Relaxed surfaces of LiB3N2C3 (Pnma)

Miller indices refer to the conventional cell with roughly a = 17.6 Å, b = 2.5 Å, c = 7.1 Å. A slab's termination, or an adsorbate's site, needn't be the most stable one. Unless it was free, the lattice is the bulk crystal's, which may come from another functional.

A (001) slab (24 B, 24 C, 8 Li and 16 N atoms), relaxed in r2SCAN:
72
Lattice="2.5483 0 0 0 17.6322 0 0 0 28.4817" pbc="T T F"
Li 0.637 5.284 7.155
B 0.637 2.403 8.738
C 1.911 6.112 8.676
B 0.637 6.913 8.714
N 0.637 8.352 8.714
B 1.911 9.074 8.711
N 1.911 10.508 8.683
B 0.637 11.232 8.673
C 0.637 12.764 8.659
C 1.911 13.483 8.66
C 1.911 14.919 8.748
B 0.637 15.694 8.733
B 1.911 0.225 8.755
N 1.911 1.699 8.753
C 0.637 3.945 8.816
C 1.911 4.689 8.795
N 0.637 17.17 8.751
Li 0.637 14.088 10.427
Li 1.911 3.389 10.722
C 1.911 13.602 12.341
C 0.637 2.622 12.42
B 1.911 6.319 12.35
N 0.637 7.032 12.353
B 0.637 8.495 12.354
N 1.911 9.193 12.363
B 1.911 10.657 12.38
C 0.637 11.44 12.418
C 0.637 12.863 12.35
N 1.911 0.378 12.475
B 1.911 1.834 12.462
C 0.637 4.044 12.477
C 1.911 4.785 12.477
B 1.911 15.136 12.455
N 0.637 15.851 12.462
B 0.637 17.305 12.476
Li 1.911 12.253 14.134
Li 0.637 5.379 14.348
B 1.911 0.328 16.006
N 1.911 1.782 16.02
B 0.637 2.496 16.026
C 0.637 12.847 16.004
C 1.911 13.588 16.005
B 0.637 15.798 16.02
N 0.637 17.254 16.007
C 0.637 4.03 16.141
C 1.911 4.769 16.132
C 1.911 6.192 16.064
B 0.637 6.975 16.102
N 0.637 8.439 16.119
B 1.911 9.138 16.128
N 1.911 10.6 16.129
B 0.637 11.313 16.131
C 1.911 15.01 16.062
Li 0.637 14.243 17.76
Li 1.911 3.545 18.055
N 1.911 0.462 19.73
B 1.911 1.938 19.749
C 0.637 2.713 19.734
C 0.637 12.943 19.686
C 1.911 13.687 19.666
B 1.911 15.229 19.744
N 0.637 15.933 19.729
B 0.637 17.407 19.727
C 0.637 4.149 19.822
C 1.911 4.869 19.823
B 1.911 6.4 19.809
N 0.637 7.124 19.799
B 0.637 8.558 19.77
N 1.911 9.28 19.768
B 1.911 10.719 19.768
C 0.637 11.52 19.805
Li 1.911 12.349 21.327

A (001) slab (48 B, 48 C, 16 Li and 32 N atoms), relaxed in r2SCAN:
144
Lattice="5.0967 0 0 0 17.6322 0 0 0 28.9485" pbc="T T F"
Li 3.19 5.33 7.427
Li 1.913 12.071 7.359
B 1.912 0.27 8.947
B 4.461 0.271 8.945
N 1.912 1.728 8.948
N 4.46 1.728 8.948
B 3.186 2.442 8.944
B 0.638 6.911 8.946
N 1.912 10.552 8.93
C 0.635 12.794 8.905
C 3.19 12.794 8.906
C 1.912 13.533 8.922
C 4.461 13.53 8.884
B 0.638 15.738 8.94
B 3.187 15.738 8.94
N 0.638 17.2 8.94
N 3.187 17.201 8.939
B 0.638 2.451 8.952
C 3.186 3.976 9.044
C 1.902 4.717 9.023
C 4.47 4.718 9.027
C 1.912 6.135 8.952
C 4.46 6.137 8.963
B 3.185 6.915 9.007
N 0.639 8.382 8.96
N 3.185 8.385 8.99
B 1.912 9.081 8.973
B 4.461 9.083 9.006
N 4.461 10.538 9.023
B 0.622 11.264 9.011
B 3.203 11.264 9.013
C 1.912 14.958 8.975
C 4.46 14.951 8.954
C 0.638 3.977 9.054
Li 0.637 14.163 10.703
Li 3.187 14.163 10.703
Li 4.465 3.449 10.906
Li 1.907 3.45 10.905
C 0.638 2.627 12.643
C 3.186 2.627 12.635
B 1.912 6.32 12.606
B 4.46 6.32 12.606
N 0.638 7.035 12.617
N 3.186 7.035 12.617
B 0.637 8.494 12.605
B 3.186 8.494 12.604
N 1.912 9.196 12.605
N 4.46 9.196 12.606
B 1.912 10.657 12.614
B 4.46 10.657 12.614
C 0.638 11.442 12.643
C 3.186 11.442 12.643
C 0.638 12.862 12.569
C 3.186 12.862 12.569
C 1.912 13.603 12.554
C 4.46 13.603 12.554
N 1.912 0.38 12.667
N 4.46 0.38 12.667
B 1.912 1.842 12.664
B 4.46 1.842 12.665
C 0.638 4.046 12.719
C 3.186 4.047 12.716
C 1.912 4.788 12.731
C 4.46 4.787 12.732
B 1.912 15.137 12.671
B 4.46 15.137 12.671
N 0.638 15.851 12.659
N 3.186 15.851 12.659
B 0.638 17.311 12.67
B 3.186 17.311 12.669
Li 1.911 12.252 14.375
Li 4.46 12.253 14.375
Li 0.637 5.38 14.573
Li 3.185 5.379 14.573
C 0.637 12.845 16.217
C 3.185 12.845 16.217
C 1.911 13.586 16.229
C 4.459 13.586 16.233
B 1.911 0.321 16.279
B 4.459 0.321 16.28
N 1.911 1.781 16.289
N 4.459 1.781 16.29
B 0.637 2.495 16.277
B 3.185 2.495 16.277
C 1.911 6.191 16.305
C 4.459 6.191 16.306
B 0.637 6.975 16.334
B 3.185 6.975 16.335
N 0.637 8.436 16.344
N 3.185 8.436 16.342
B 1.911 9.139 16.344
B 4.459 9.139 16.344
N 1.911 10.598 16.332
N 4.459 10.598 16.332
B 0.637 11.312 16.343
B 3.185 11.312 16.342
C 1.911 15.005 16.305
C 4.459 15.005 16.314
B 0.637 15.79 16.284
B 3.185 15.79 16.284
N 0.637 17.252 16.282
N 3.185 17.252 16.282
C 0.637 4.03 16.394
C 3.185 4.029 16.395
C 1.911 4.77 16.38
C 4.459 4.77 16.38
Li 0.641 14.182 18.043
Li 3.18 14.183 18.042
Li 1.911 3.47 18.245
Li 4.458 3.469 18.245
B 1.926 6.368 19.937
B 4.442 6.368 19.935
N 3.184 7.095 19.926
B 3.184 8.549 19.942
B 4.46 10.718 19.942
C 0.646 12.915 19.925
C 3.175 12.914 19.921
C 1.91 13.656 19.894
C 4.459 13.657 19.905
N 1.911 0.432 20.008
N 4.458 0.432 20.009
B 1.911 1.894 20.008
B 4.458 1.894 20.008
C 0.636 2.674 19.974
C 3.184 2.681 19.995
C 0.636 4.099 20.026
C 1.914 4.838 20.044
C 4.455 4.838 20.043
N 0.636 7.08 20.019
B 0.637 8.551 19.976
N 4.46 9.247 19.959
N 1.909 9.25 19.988
B 1.91 10.721 20.003
C 0.637 11.497 19.997
C 3.184 11.496 19.986
B 1.91 15.181 19.996
B 4.459 15.191 20.004
N 0.636 15.904 20
N 3.185 15.904 20
B 0.636 17.362 20.002
B 3.184 17.362 20.004
C 3.184 4.102 20.064
Li 4.455 12.302 21.521
Li 0.635 5.561 21.59
